Relaxed surfaces of Ag2GaO3 (P63/mcm)

Miller indices refer to the conventional cell with roughly a = 5.4 Å, c = 12.4 Å. A slab's termination, or an adsorbate's site, needn't be the most stable one. Unless it was free, the lattice is the bulk crystal's, which may come from another functional.

A (11-20) slab (32 Ag, 16 Ga and 48 O atoms), relaxed in r2SCAN:
96
Lattice="9.2087 0 0 0 12.4575 0 0 0 24.2892" pbc="T T F"
O 2.968 1.033 7.273
O 6.241 1.033 7.273
O 2.968 5.223 7.269
O 6.24 5.223 7.269
O 0 1.128 7.376
Ag 0 3.129 7.354
Ag 3.006 3.128 7.36
Ag 6.203 3.128 7.36
O 0 5.132 7.368
Ag 4.604 6.26 7.989
Ag 4.604 12.452 7.989
Ga 1.483 0.194 8.142
Ga 7.725 0.194 8.142
Ga 1.483 6.06 8.141
Ga 7.726 6.06 8.141
O 0 7.315 8.403
O 0 11.395 8.395
Ag 0 9.355 8.583
O 2.972 7.231 8.898
O 6.237 7.231 8.898
O 2.972 11.476 8.894
O 6.237 11.476 8.894
Ag 2.944 9.354 8.979
Ag 6.265 9.354 8.979
O 1.572 0.996 9.944
O 7.636 0.996 9.944
O 1.572 5.247 9.939
O 7.636 5.247 9.939
Ag 1.567 3.122 9.971
Ag 7.642 3.122 9.971
Ag 4.604 3.121 10.103
O 4.604 1.095 10.207
O 4.604 5.147 10.2
Ag 0 6.294 10.803
Ga 3.118 6.253 10.76
Ga 6.091 6.253 10.76
Ag 0 12.402 10.803
Ga 3.118 12.443 10.76
Ga 6.091 12.443 10.76
O 4.604 11.354 11.343
O 4.604 7.338 11.352
Ag 4.604 9.346 11.453
O 1.627 7.24 11.684
O 7.582 7.24 11.684
Ag 1.604 9.345 11.665
Ag 7.604 9.345 11.665
O 1.626 11.45 11.678
O 7.582 11.45 11.678
O 2.978 1.007 12.611
O 6.231 1.007 12.611
Ag 3 3.112 12.625
Ag 6.209 3.112 12.625
O 2.977 5.218 12.606
O 6.231 5.218 12.606
Ag 0 3.111 12.836
O 0 1.103 12.946
O 0 5.12 12.937
Ga 1.487 0.015 13.529
Ga 7.722 0.015 13.529
Ag 4.604 0.056 13.487
Ga 1.486 6.204 13.529
Ag 4.604 6.163 13.486
Ga 7.722 6.204 13.529
O 0 7.311 14.089
O 0 11.362 14.082
Ag 0 9.337 14.186
Ag 3.038 9.336 14.318
Ag 6.171 9.336 14.318
O 3.032 11.461 14.345
O 6.177 11.461 14.345
O 3.032 7.21 14.351
O 6.177 7.21 14.351
Ag 1.661 3.104 15.311
Ag 7.548 3.104 15.311
O 1.632 0.982 15.395
O 7.576 0.982 15.395
O 1.632 5.226 15.391
O 7.576 5.226 15.391
Ag 4.604 3.102 15.706
O 4.604 1.063 15.894
O 4.604 5.143 15.886
Ga 3.121 6.398 16.149
Ga 6.088 6.398 16.149
Ga 3.121 12.264 16.147
Ga 6.088 12.264 16.147
Ag 0 0.006 16.3
Ag 0 6.198 16.3
O 4.604 7.326 16.922
Ag 1.598 9.329 16.93
Ag 4.604 9.328 16.935
Ag 7.61 9.329 16.93
O 4.604 11.33 16.913
O 1.636 7.234 17.02
O 7.573 7.234 17.02
O 1.636 11.424 17.016
O 7.572 11.424 17.016

A (21-30) slab (48 Ag, 24 Ga and 72 O atoms), relaxed in r2SCAN:
144
Lattice="12.4575 0 0 0 14.0666 0 0 0 24.8417" pbc="T T F"
O 7.465 11.801 7.007
O 1.142 9.366 7.271
Ag 7.24 13.846 7.333
Ag 3.211 9.33 7.378
O 5.306 9.299 7.409
O 7.249 1.798 7.719
O 0.942 6.332 7.704
Ag 9.451 12.069 7.728
O 11.209 1.846 7.807
Ag 9.25 1.872 7.818
Ag 3.039 6.336 7.921
O 5.129 6.426 7.915
Ga 0.01 10.681 7.913
Ga 6.289 10.793 7.91
O 11.52 12.23 8.071
O 11.289 9.229 8.22
Ga 0.196 7.931 8.288
O 0.992 3.288 8.425
O 5.071 3.388 8.503
Ag 3.031 3.407 8.605
Ga 5.981 7.967 8.585
Ag 12.405 4.946 8.854
Ag 6.182 4.994 8.906
Ag 9.338 9.426 8.875
O 0.998 0.323 8.995
O 7.258 9.566 9.045
Ag 3.007 0.448 9.089
O 5.024 0.511 9.134
O 5.266 11.81 9.094
Ga 12.412 1.907 9.287
Ga 6.191 2.011 9.287
O 1.069 11.377 9.432
Ag 3.175 11.529 9.369
O 11.482 6.646 9.512
O 7.218 6.709 9.477
Ag 9.356 6.632 9.578
Ga 12.333 13.033 9.705
O 1.025 8.311 9.998
O 7.162 3.588 10.07
Ag 9.297 3.617 10.132
O 11.432 3.646 10.128
Ga 5.965 13.242 10.135
O 11.27 0.515 10.184
Ag 3.123 8.308 10.195
Ag 9.249 0.514 10.274
O 7.223 0.59 10.317
O 5.226 8.294 10.331
Ag 0.012 10.036 10.594
Ag 6.243 10.066 10.77
O 1.105 5.378 11.017
Ag 3.137 5.366 10.998
O 11.43 11.771 11.027
O 5.157 5.413 11.125
Ag 9.302 11.8 11.057
O 0.947 2.329 11.234
Ga 0.108 7.014 11.232
O 7.155 11.879 11.152
Ag 3.06 2.371 11.37
O 5.155 2.426 11.396
Ga 6.327 6.917 11.394
O 11.466 8.633 11.71
Ga 0.029 3.976 11.797
Ag 9.398 8.573 11.817
O 0.947 13.345 11.784
Ga 6.219 3.999 11.891
Ag 3.019 13.393 11.857
O 5.128 13.355 11.894
O 7.369 8.362 12.089
O 7.397 5.499 12.192
Ag 12.373 0.953 12.34
Ag 9.41 5.589 12.37
O 11.462 5.663 12.352
Ag 6.144 1.056 12.503
O 5.233 10.412 12.49
Ag 3.182 10.486 12.473
O 1.168 10.576 12.651
O 1.14 7.713 12.754
O 11.357 2.721 12.949
Ag 9.248 2.682 12.986
Ag 3.169 7.502 13.025
Ga 6.258 12.1 13.046
Ga 12.448 12.077 12.951
O 7.176 2.73 13.059
O 5.237 7.442 13.132
Ga 0.099 9.158 13.449
O 11.384 13.649 13.447
Ag 9.289 13.704 13.472
Ga 6.337 9.061 13.611
O 7.176 13.746 13.609
O 0.927 4.197 13.691
O 11.386 10.662 13.718
Ag 3.073 4.275 13.785
O 5.202 4.305 13.816
O 7.333 10.698 13.825
Ag 9.366 10.709 13.845
Ag 0.014 6.01 14.072
Ag 6.241 6.039 14.248
O 0.994 1.419 14.526
O 11.455 7.782 14.511
Ag 3.02 1.495 14.569
Ag 9.352 7.767 14.648
O 5.041 1.494 14.66
Ga 12.194 2.833 14.708
O 5.203 12.429 14.714
Ag 3.068 12.458 14.711
O 7.254 7.764 14.844
O 0.934 12.487 14.773
Ga 6.104 3.042 15.138
Ag 3.128 9.443 15.265
O 5.253 9.429 15.331
O 7.297 4.698 15.411
O 0.99 9.367 15.365
Ag 9.404 4.546 15.473
Ga 6.183 0.101 15.555
Ga 12.419 14.064 15.556
O 11.253 1.498 15.708
O 11.494 4.265 15.749
Ag 9.235 1.561 15.754
O 7.227 1.686 15.847
O 1.029 6.509 15.798
Ag 12.411 11.082 15.937
Ag 3.11 6.649 15.967
Ag 6.176 11.13 15.988
Ag 9.26 12.668 16.238
Ga 12.21 8.109 16.257
O 11.3 12.688 16.34
O 7.221 12.787 16.418
O 5.061 6.846 16.623
Ga 6.425 8.145 16.555
O 5.292 3.846 16.772
Ga 0.061 5.282 16.933
Ga 6.239 5.395 16.93
O 11.358 9.65 16.928
Ag 9.268 9.739 16.922
Ag 3.021 0.136 17.025
O 4.98 0.162 17.036
O 1.021 0.211 17.124
Ag 3.223 4.008 17.117
O 7.171 9.744 17.138
O 11.536 6.777 17.434
Ag 1.012 2.23 17.509
Ag 9.441 6.746 17.464
O 7.371 6.71 17.572
O 1.237 4.274 17.835
